Relaxed structures from a DFT study of these cases:
- tricarbonyl(1,3-cyclohexadiene)ruthenium adsorbed on a full inhibitor layer of acetic acid (bound by AcOH → C2H3O2* + ½ H2; 5.6 per nm²) on bare TiN(100)
- the reaction Ru(chd)(CO)3 → Ru(chd)(CO)2* + CO* (Ru(chd)(CO)3 = tricarbonyl(1,3-cyclohexadiene)ruthenium) at a full inhibitor layer of acetic acid (bound by AcOH → C2H3O2* + ½ H2; 5.6 per nm²) on bare TiN(100)
- the reaction Ru(chd)(CO)3 → C9H7O3Ru* + H* (by C-H scission, on the surface's metal atoms; Ru(chd)(CO)3 = tricarbonyl(1,3-cyclohexadiene)ruthenium) at a full inhibitor layer of acetic acid (bound by AcOH → C2H3O2* + ½ H2; 5.6 per nm²) on bare TiN(100)
- the reaction [C2H3O2]* + Ru(chd)(CO)3 → [C2H3O2]Ru(chd)(CO)2* + CO (Ru(chd)(CO)3 = tricarbonyl(1,3-cyclohexadiene)ruthenium) at a full inhibitor layer of acetic acid (bound by AcOH → C2H3O2* + ½ H2; 5.6 per nm²) on bare TiN(100)
- tricarbonyl(1,3-cyclohexadiene)ruthenium adsorbed on a full inhibitor layer of acetic acid (bound by AcOH → C2H3O2* + ½ H2; 5.6 per nm²), less one molecule per cell, on bare TiN(100)
- the reaction Ru(chd)(CO)3 → Ru(chd)(CO)2* + CO* (Ru(chd)(CO)3 = tricarbonyl(1,3-cyclohexadiene)ruthenium) at a full inhibitor layer of acetic acid (bound by AcOH → C2H3O2* + ½ H2; 5.6 per nm²), less one molecule per cell, on bare TiN(100)
- the reaction [C2H3O2]* + Ru(chd)(CO)3 → [C2H3O2]Ru(chd)(CO)2* + CO (Ru(chd)(CO)3 = tricarbonyl(1,3-cyclohexadiene)ruthenium) at a full inhibitor layer of acetic acid (bound by AcOH → C2H3O2* + ½ H2; 5.6 per nm²), less one molecule per cell, on bare TiN(100)

They can include metastable forms and reference structures, such as a clean host or a free molecule. Learned potentials proposed many of the starting structures, and made any amorphous part.

A slab (C27H35N80O21RuTi80), relaxed in r2SCAN+rVV10 with the first 80 atoms held:
244
Lattice="13.3585 0 0 0 13.3585 0 0 0 27.5" pbc="T T F"
N 0 0 6
N 6.679 0 6
Ti 4.676 0.668 6
Ti 11.355 0.668 6
N 2.672 1.336 6
N 9.351 1.336 6
Ti 0.668 2.004 6
Ti 7.347 2.004 6
N 5.343 2.672 6
N 12.023 2.672 6
Ti 3.34 3.34 6
Ti 10.019 3.34 6
N 1.336 4.008 6
N 8.015 4.008 6
Ti 6.011 4.676 6
Ti 12.691 4.676 6
N 4.008 5.343 6
N 10.687 5.343 6
Ti 2.004 6.011 6
Ti 8.683 6.011 6
N 0 6.679 6
N 6.679 6.679 6
Ti 4.676 7.347 6
Ti 11.355 7.347 6
N 2.672 8.015 6
N 9.351 8.015 6
Ti 0.668 8.683 6
Ti 7.347 8.683 6
N 5.343 9.351 6
N 12.023 9.351 6
Ti 3.34 10.019 6
Ti 10.019 10.019 6
N 1.336 10.687 6
N 8.015 10.687 6
Ti 6.011 11.355 6
Ti 12.691 11.355 6
N 4.008 12.023 6
N 10.687 12.023 6
Ti 2.004 12.691 6
Ti 8.683 12.691 6
Ti 0 0 8.112
Ti 6.679 0 8.112
N 4.676 0.668 8.112
N 11.355 0.668 8.112
Ti 2.672 1.336 8.112
Ti 9.351 1.336 8.112
N 0.668 2.004 8.112
N 7.347 2.004 8.112
Ti 5.343 2.672 8.112
Ti 12.023 2.672 8.112
N 3.34 3.34 8.112
N 10.019 3.34 8.112
Ti 1.336 4.008 8.112
Ti 8.015 4.008 8.112
N 6.011 4.676 8.112
N 12.691 4.676 8.112
Ti 4.008 5.343 8.112
Ti 10.687 5.343 8.112
N 2.004 6.011 8.112
N 8.683 6.011 8.112
Ti 0 6.679 8.112
Ti 6.679 6.679 8.112
N 4.676 7.347 8.112
N 11.355 7.347 8.112
Ti 2.672 8.015 8.112
Ti 9.351 8.015 8.112
N 0.668 8.683 8.112
N 7.347 8.683 8.112
Ti 5.343 9.351 8.112
Ti 12.023 9.351 8.112
N 3.34 10.019 8.112
N 10.019 10.019 8.112
Ti 1.336 10.687 8.112
Ti 8.015 10.687 8.112
N 6.011 11.355 8.112
N 12.691 11.355 8.112
Ti 4.008 12.023 8.112
Ti 10.687 12.023 8.112
N 2.004 12.691 8.112
N 8.683 12.691 8.112
Ti 4.675 0.672 10.218
N 9.355 1.333 10.214
Ti 0.663 2.002 10.232
Ti 7.364 1.993 10.233
N 5.346 2.672 10.242
Ti 3.337 3.347 10.217
Ti 6.016 4.674 10.209
Ti 12.69 4.678 10.245
Ti 2.001 6.015 10.225
Ti 8.684 6 10.225
Ti 11.36 7.346 10.227
Ti 4.667 7.357 10.223
Ti 0.668 8.69 10.225
Ti 7.347 8.672 10.223
Ti 3.342 10.023 10.233
Ti 10.013 10.013 10.22
Ti 6.013 11.352 10.215
Ti 12.69 11.362 10.219
Ti 2.01 12.7 10.223
N 0 0.002 10.262
Ti 11.346 0.667 10.265
N 2.671 1.344 10.254
N 12.02 2.671 10.254
Ti 10.016 3.331 10.26
N 1.333 4.009 10.259
N 8.017 4 10.262
N 4.008 5.349 10.251
N 10.687 5.34 10.263
N 0.002 6.682 10.26
N 6.676 6.677 10.252
N 2.668 8.021 10.26
N 9.351 8.006 10.258
N 5.344 9.352 10.257
N 12.021 9.353 10.257
N 1.339 10.693 10.25
N 8.014 10.682 10.252
N 4.009 12.025 10.255
N 10.685 12.021 10.258
Ti 8.687 12.694 10.251
N 6.681 13.356 10.254
N 6.01 4.673 12.242
N 6.01 11.354 12.246
N 4.668 0.701 12.281
Ti 9.355 1.31 12.32
N 0.657 1.992 12.3
N 7.339 1.978 12.282
Ti 5.355 2.671 12.344
Ti 12.025 2.676 12.321
N 3.366 3.361 12.281
N 2.017 5.994 12.289
N 8.653 5.988 12.303
N 4.658 7.377 12.286
N 11.38 7.365 12.286
N 7.357 8.642 12.287
N 0.656 8.718 12.294
N 9.992 9.995 12.285
N 12.691 11.358 12.251
N 2.037 12.715 12.286
N 11.376 0.648 12.37
Ti 2.671 1.36 12.363
N 10.013 3.355 12.36
Ti 1.342 4.01 12.37
Ti 8.005 3.992 12.383
N 12.698 4.686 12.353
Ti 4.015 5.348 12.353
Ti 10.675 5.336 12.381
Ti 0.004 6.684 12.375
Ti 6.672 6.665 12.358
Ti 2.662 8.032 12.376
Ti 9.342 7.993 12.372
Ti 5.343 9.356 12.368
Ti 12.019 9.366 12.366
N 3.345 10.028 12.361
Ti 1.345 10.699 12.352
Ti 8.016 10.679 12.363
Ti 4.013 12.04 12.365
Ti 10.685 12.012 12.371
N 8.671 12.657 12.357
Ti 6.672 13.348 12.363
Ti 13.354 13.351 12.385
O 2.609 1.726 14.406
O 5.623 2.817 14.369
O 1.582 3.728 14.384
O 7.654 3.778 14.403
O 4.313 5.551 14.384
O 10.595 5.712 14.39
O 6.322 6.558 14.378
O 0.319 6.854 14.388
O 9.549 7.701 14.39
O 2.337 7.848 14.395
O 5.704 9.488 14.393
O 11.832 9.689 14.399
O 7.731 10.46 14.374
O 1.247 11.006 14.353
O 10.806 11.688 14.385
O 4.307 12.264 14.385
O 0.254 13.021 14.422
O 6.336 13.232 14.384
C 9.327 1.184 14.49
O 12.013 2.766 14.5
C 5.264 6.167 14.948
C 10.224 6.783 14.948
C 2.231 2.801 14.952
C 6.638 3.276 14.968
C 1.342 7.32 14.969
C 6.756 9.903 14.957
C 11.27 10.669 14.97
C 0.863 12.048 14.956
C 5.289 12.816 14.96
O 9.317 1.062 15.619
C 12.061 3.035 15.635
H 3.486 3.724 16.338
H 11.366 7.867 16.314
C 2.624 3.053 16.378
C 5.102 6.502 16.402
C 10.667 7.03 16.357
H 4.572 7.458 16.437
C 6.889 9.698 16.438
C 1.188 12.131 16.418
C 5.19 13.022 16.443
C 6.646 3.211 16.466
C 1.394 7.191 16.464
C 11.113 10.616 16.463
H 1.961 12.895 16.534
H 4.652 0.603 16.596
H 7.46 8.775 16.58
H 1.873 6.233 16.687
H 10.217 10.027 16.675
H 11.812 0.54 16.841
H 7.392 2.477 16.777
H 5.67 2.92 16.846
H 11.167 6.155 16.765
H 1.572 11.179 16.776
H 2.908 2.135 16.889
H 1.814 3.56 16.905
H 6.962 4.166 16.88
H 4.494 5.757 16.913
H 6.068 6.619 16.887
H 0.389 7.173 16.883
H 1.992 7.987 16.901
H 5.916 9.583 16.91
H 11.965 10.119 16.926
H 7.451 10.516 16.885
H 10.973 11.616 16.868
H 4.617 12.22 16.905
H 6.178 13.114 16.89
H 9.824 7.32 16.985
H 0.317 12.44 16.992
H 0.793 1.267 17.478
Ru 12.034 3.219 17.473
C 10.321 3.971 17.631
C 11.938 1.125 17.749
O 9.236 4.308 17.839
C 13.286 1.556 18.055
H 9.975 0.741 18.476
C 10.99 0.794 18.875
C 0 2.511 19.098
H 0.924 3.051 19.285
H 11.226 13.15 19.258
C 12.143 2.885 19.718
C 11.08 1.841 20.003
H 10.118 2.339 20.139
H 12.177 3.725 20.404
H 11.31 1.35 20.956

A slab (C27H35N80O21RuTi80), relaxed in r2SCAN+rVV10 with the first 80 atoms held:
244
Lattice="13.3585 0 0 0 13.3585 0 0 0 27.5" pbc="T T F"
N 0 0 6
N 6.679 0 6
Ti 4.676 0.668 6
Ti 11.355 0.668 6
N 2.672 1.336 6
N 9.351 1.336 6
Ti 0.668 2.004 6
Ti 7.347 2.004 6
N 5.343 2.672 6
N 12.023 2.672 6
Ti 3.34 3.34 6
Ti 10.019 3.34 6
N 1.336 4.008 6
N 8.015 4.008 6
Ti 6.011 4.676 6
Ti 12.691 4.676 6
N 4.008 5.343 6
N 10.687 5.343 6
Ti 2.004 6.011 6
Ti 8.683 6.011 6
N 0 6.679 6
N 6.679 6.679 6
Ti 4.676 7.347 6
Ti 11.355 7.347 6
N 2.672 8.015 6
N 9.351 8.015 6
Ti 0.668 8.683 6
Ti 7.347 8.683 6
N 5.343 9.351 6
N 12.023 9.351 6
Ti 3.34 10.019 6
Ti 10.019 10.019 6
N 1.336 10.687 6
N 8.015 10.687 6
Ti 6.011 11.355 6
Ti 12.691 11.355 6
N 4.008 12.023 6
N 10.687 12.023 6
Ti 2.004 12.691 6
Ti 8.683 12.691 6
Ti 0 0 8.112
Ti 6.679 0 8.112
N 4.676 0.668 8.112
N 11.355 0.668 8.112
Ti 2.672 1.336 8.112
Ti 9.351 1.336 8.112
N 0.668 2.004 8.112
N 7.347 2.004 8.112
Ti 5.343 2.672 8.112
Ti 12.023 2.672 8.112
N 3.34 3.34 8.112
N 10.019 3.34 8.112
Ti 1.336 4.008 8.112
Ti 8.015 4.008 8.112
N 6.011 4.676 8.112
N 12.691 4.676 8.112
Ti 4.008 5.343 8.112
Ti 10.687 5.343 8.112
N 2.004 6.011 8.112
N 8.683 6.011 8.112
Ti 0 6.679 8.112
Ti 6.679 6.679 8.112
N 4.676 7.347 8.112
N 11.355 7.347 8.112
Ti 2.672 8.015 8.112
Ti 9.351 8.015 8.112
N 0.668 8.683 8.112
N 7.347 8.683 8.112
Ti 5.343 9.351 8.112
Ti 12.023 9.351 8.112
N 3.34 10.019 8.112
N 10.019 10.019 8.112
Ti 1.336 10.687 8.112
Ti 8.015 10.687 8.112
N 6.011 11.355 8.112
N 12.691 11.355 8.112
Ti 4.008 12.023 8.112
Ti 10.687 12.023 8.112
N 2.004 12.691 8.112
N 8.683 12.691 8.112
Ti 4.676 0.674 10.22
N 9.354 1.332 10.212
Ti 0.664 2.005 10.23
Ti 7.363 1.991 10.235
N 5.347 2.672 10.247
N 12.02 2.672 10.248
Ti 3.338 3.348 10.22
Ti 6.015 4.674 10.21
Ti 12.691 4.682 10.25
Ti 1.999 6.013 10.227
Ti 8.685 6.002 10.226
Ti 11.362 7.343 10.227
Ti 4.667 7.357 10.222
Ti 0.668 8.689 10.228
Ti 7.346 8.672 10.223
Ti 3.34 10.026 10.233
Ti 10.012 10.012 10.222
Ti 6.013 11.353 10.215
Ti 12.69 11.36 10.219
Ti 2.011 12.699 10.222
N -0.001 0.003 10.255
Ti 11.342 0.664 10.263
N 2.673 1.344 10.251
Ti 10.015 3.33 10.256
N 1.333 4.009 10.259
N 8.017 4 10.257
N 4.008 5.349 10.25
N 10.688 5.34 10.263
N 0.003 6.682 10.266
N 6.676 6.677 10.252
N 2.668 8.021 10.256
N 9.352 8.006 10.258
N 5.343 9.353 10.256
N 12.021 9.352 10.256
N 1.338 10.694 10.256
N 8.013 10.681 10.252
N 4.009 12.026 10.255
N 10.684 12.018 10.262
Ti 8.687 12.693 10.255
N 6.681 13.356 10.255
N 6.011 4.674 12.243
N 6.01 11.354 12.248
N 4.669 0.703 12.287
Ti 9.353 1.301 12.319
N 0.656 1.994 12.295
N 7.339 1.981 12.285
Ti 12.015 2.679 12.301
N 3.367 3.36 12.292
N 10.013 3.351 12.349
N 2.018 5.993 12.293
N 8.652 5.989 12.292
N 4.66 7.377 12.286
N 11.379 7.359 12.298
N 7.353 8.642 12.283
N 0.657 8.721 12.293
N 9.99 9.99 12.287
N 12.691 11.358 12.251
N 2.036 12.715 12.284
Ti 13.35 0.003 12.365
N 11.374 0.649 12.367
Ti 2.68 1.36 12.353
Ti 5.362 2.678 12.353
Ti 1.344 4.004 12.366
Ti 8.014 3.993 12.366
N 12.696 4.686 12.373
Ti 4.009 5.345 12.351
Ti 10.687 5.345 12.383
Ti 0.012 6.679 12.393
Ti 6.665 6.665 12.357
Ti 2.668 8.036 12.366
Ti 9.346 7.994 12.369
Ti 5.343 9.357 12.365
Ti 12.024 9.355 12.364
N 3.343 10.033 12.362
Ti 1.342 10.71 12.365
Ti 8.013 10.678 12.363
Ti 4.012 12.037 12.365
Ti 10.691 12.004 12.38
N 8.67 12.652 12.359
Ti 6.667 13.349 12.364
O 2.57 1.679 14.405
O 5.661 2.839 14.396
O 1.537 3.682 14.404
O 7.694 3.803 14.399
O 4.294 5.551 14.372
O 10.444 5.639 14.402
O 6.309 6.549 14.397
O 0.347 6.9 14.404
O 9.424 7.643 14.393
O 2.357 7.908 14.373
O 5.693 9.489 14.39
O 11.815 9.638 14.382
O 7.722 10.458 14.381
O 1.207 11.052 14.383
O 10.794 11.638 14.401
O 4.302 12.268 14.39
O 0.21 13.068 14.392
O 6.329 13.239 14.393
C 9.315 1.123 14.472
O 11.995 2.738 14.511
C 5.237 6.165 14.948
C 2.074 2.691 14.972
C 6.686 3.3 14.973
C 9.8 6.572 14.959
C 1.333 7.461 14.966
C 6.736 9.917 14.96
C 11.191 10.575 14.958
C 0.781 12.093 14.958
C 5.275 12.835 14.962
O 9.297 0.943 15.595
C 12.294 2.885 15.621
H 8.306 6.396 16.417
C 9.398 6.392 16.394
C 5.036 6.504 16.397
H 4.562 7.49 16.416
C 6.834 9.751 16.45
H 9.908 9.834 16.427
C 10.854 10.383 16.407
C 0.999 12.179 16.442
C 5.155 13.074 16.441
C 2.146 2.718 16.478
C 6.729 3.214 16.475
C 1.297 7.598 16.459
H 4.61 0.656 16.567
H 7.383 8.823 16.635
H 2.067 12.35 16.606
H 7.118 2.227 16.739
H 3.141 3.066 16.774
H 9.779 5.454 16.79
H 0.287 7.834 16.786
H 2.006 8.356 16.783
H 2 1.722 16.89
H 5.728 3.307 16.894
H 1.449 3.478 16.891
H 7.397 3.969 16.886
H 4.364 5.793 16.873
H 1.568 6.637 16.902
H 5.984 6.568 16.929
H 5.847 9.667 16.899
H 11.608 9.778 16.908
H 7.399 10.573 16.888
H 0.738 11.232 16.916
H 10.706 11.339 16.906
H 4.583 12.278 16.914
H 0.427 13.002 16.864
H 6.137 13.176 16.899
H 9.757 7.228 16.995
Ru 12.774 3.042 17.411
H 10.092 2.374 17.46
H 11.647 0.379 17.579
C 12.575 4.907 17.591
O 12.249 5.982 17.851
C 11.802 1.265 18.181
C 10.912 2.41 18.169
H 0.437 0.772 18.9
C 12.966 1.471 18.956
H 10.134 4.08 19.244
C 10.599 3.116 19.47
C 13.085 2.723 19.62
H 9.849 2.535 20.02
H 0.684 2.938 20.083
C 11.87 3.314 20.313
H 12.044 4.374 20.501
H 11.752 2.841 21.295

A slab (C18H27N80O18Ti80), relaxed in r2SCAN+rVV10 with the first 80 atoms held:
223
Lattice="13.3585 0 0 0 13.3585 0 0 0 25" pbc="T T F"
N 0 0 6
N 6.679 0 6
Ti 4.676 0.668 6
Ti 11.355 0.668 6
N 2.672 1.336 6
N 9.351 1.336 6
Ti 0.668 2.004 6
Ti 7.347 2.004 6
N 5.343 2.672 6
N 12.023 2.672 6
Ti 3.34 3.34 6
Ti 10.019 3.34 6
N 1.336 4.008 6
N 8.015 4.008 6
Ti 6.011 4.676 6
Ti 12.691 4.676 6
N 4.008 5.343 6
N 10.687 5.343 6
Ti 2.004 6.011 6
Ti 8.683 6.011 6
N 0 6.679 6
N 6.679 6.679 6
Ti 4.676 7.347 6
Ti 11.355 7.347 6
N 2.672 8.015 6
N 9.351 8.015 6
Ti 0.668 8.683 6
Ti 7.347 8.683 6
N 5.343 9.351 6
N 12.023 9.351 6
Ti 3.34 10.019 6
Ti 10.019 10.019 6
N 1.336 10.687 6
N 8.015 10.687 6
Ti 6.011 11.355 6
Ti 12.691 11.355 6
N 4.008 12.023 6
N 10.687 12.023 6
Ti 2.004 12.691 6
Ti 8.683 12.691 6
Ti 0 0 8.112
Ti 6.679 0 8.112
N 4.676 0.668 8.112
N 11.355 0.668 8.112
Ti 2.672 1.336 8.112
Ti 9.351 1.336 8.112
N 0.668 2.004 8.112
N 7.347 2.004 8.112
Ti 5.343 2.672 8.112
Ti 12.023 2.672 8.112
N 3.34 3.34 8.112
N 10.019 3.34 8.112
Ti 1.336 4.008 8.112
Ti 8.015 4.008 8.112
N 6.011 4.676 8.112
N 12.691 4.676 8.112
Ti 4.008 5.343 8.112
Ti 10.687 5.343 8.112
N 2.004 6.011 8.112
N 8.683 6.011 8.112
Ti 0 6.679 8.112
Ti 6.679 6.679 8.112
N 4.676 7.347 8.112
N 11.355 7.347 8.112
Ti 2.672 8.015 8.112
Ti 9.351 8.015 8.112
N 0.668 8.683 8.112
N 7.347 8.683 8.112
Ti 5.343 9.351 8.112
Ti 12.023 9.351 8.112
N 3.34 10.019 8.112
N 10.019 10.019 8.112
Ti 1.336 10.687 8.112
Ti 8.015 10.687 8.112
N 6.011 11.355 8.112
N 12.691 11.355 8.112
Ti 4.008 12.023 8.112
Ti 10.687 12.023 8.112
N 2.004 12.691 8.112
N 8.683 12.691 8.112
Ti 11.365 0.642 10.232
Ti 4.672 0.67 10.223
N 9.354 1.331 10.239
Ti 0.68 2.003 10.22
Ti 7.338 1.998 10.214
N 5.343 2.673 10.248
N 12.022 2.671 10.242
Ti 3.344 3.349 10.222
Ti 10.011 3.361 10.229
Ti 6.02 4.676 10.212
Ti 12.698 4.692 10.24
Ti 2.001 6.013 10.228
Ti 8.683 6.003 10.225
Ti 11.357 7.337 10.23
Ti 4.665 7.357 10.224
Ti 0.668 8.688 10.23
Ti 7.347 8.678 10.226
Ti 3.34 10.025 10.235
Ti 10.017 10.016 10.224
Ti 6.01 11.354 10.216
Ti 12.691 11.357 10.221
Ti 2.003 12.699 10.226
Ti 8.676 12.669 10.231
N 0.003 0.001 10.255
N 2.675 1.343 10.254
N 1.336 4.009 10.259
N 8.015 4.001 10.252
N 4.009 5.349 10.252
N 10.689 5.344 10.262
N 0.003 6.685 10.263
N 6.675 6.68 10.253
N 2.667 8.021 10.261
N 9.352 8.008 10.258
N 12.021 9.349 10.257
N 5.342 9.352 10.257
N 1.339 10.692 10.259
N 8.013 10.679 10.254
N 4.007 12.026 10.256
N 10.684 12.016 10.257
N 6.679 13.356 10.252
Ti 9.357 1.318 12.224
Ti 12.016 2.672 12.23
N 6.014 4.674 12.245
N 6.011 11.356 12.247
N 4.67 0.703 12.286
N 0.644 1.995 12.295
N 7.365 1.97 12.285
N 3.369 3.36 12.294
N 2.017 5.991 12.293
N 8.654 5.987 12.295
N 4.66 7.377 12.289
N 11.378 7.358 12.299
N 7.355 8.645 12.288
N 0.656 8.72 12.298
N 9.989 9.994 12.287
N 12.688 11.36 12.25
N 2.034 12.717 12.289
Ti 13.351 0.002 12.37
N 11.352 0.669 12.379
Ti 2.676 1.36 12.363
Ti 5.358 2.677 12.352
N 10.02 3.325 12.368
Ti 1.34 4.003 12.374
Ti 8.018 3.989 12.362
N 12.691 4.669 12.375
Ti 4.013 5.347 12.355
Ti 10.687 5.341 12.384
Ti 0.006 6.679 12.383
Ti 6.67 6.665 12.357
Ti 2.662 8.035 12.376
Ti 9.346 7.994 12.367
Ti 5.342 9.356 12.367
Ti 12.02 9.358 12.365
N 3.342 10.031 12.367
Ti 1.341 10.707 12.372
Ti 8.013 10.674 12.366
Ti 4.013 12.04 12.366
Ti 10.682 12.016 12.375
N 8.681 12.686 12.366
Ti 6.679 13.351 12.361
O 2.581 1.693 14.399
O 5.669 2.823 14.387
O 1.534 3.686 14.395
O 7.707 3.776 14.39
O 4.31 5.544 14.38
O 10.491 5.671 14.398
O 6.326 6.541 14.391
O 0.326 6.865 14.39
O 9.462 7.671 14.393
O 2.338 7.868 14.394
O 5.696 9.482 14.39
O 11.821 9.653 14.383
O 7.723 10.456 14.383
O 1.216 11.057 14.387
O 10.802 11.656 14.389
O 4.312 12.264 14.387
O 0.213 13.068 14.386
O 6.339 13.235 14.387
C 2.128 2.727 14.969
C 6.704 3.261 14.964
C 5.266 6.141 14.953
C 9.937 6.65 14.971
C 1.329 7.37 14.97
C 6.744 9.9 14.959
C 11.232 10.614 14.959
C 0.806 12.107 14.958
C 5.292 12.819 14.959
C 2.347 2.859 16.449
C 5.104 6.435 16.417
C 6.859 9.697 16.443
C 10.991 10.494 16.435
C 1.08 12.243 16.427
C 5.19 13.027 16.444
C 6.77 3.127 16.461
C 9.786 6.577 16.464
C 1.334 7.345 16.471
H 4.57 7.387 16.482
H 2.077 12.685 16.515
H 4.711 0.641 16.596
H 3.267 3.436 16.58
H 7.41 8.764 16.596
H 9.97 10.121 16.556
H 7.246 2.169 16.684
H 8.797 6.156 16.667
H 1.789 6.402 16.787
H 2.475 1.884 16.916
H 5.772 3.118 16.894
H 1.53 3.41 16.909
H 7.381 3.918 16.893
H 4.498 5.672 16.903
H 10.538 5.921 16.896
H 6.069 6.543 16.907
H 0.315 7.378 16.853
H 9.832 7.572 16.903
H 1.93 8.167 16.863
H 5.877 9.602 16.902
H 11.683 9.788 16.888
H 7.428 10.508 16.895
H 1.099 11.267 16.909
H 11.049 11.471 16.914
H 4.567 12.259 16.899
H 0.36 12.909 16.899
H 6.177 13.054 16.9
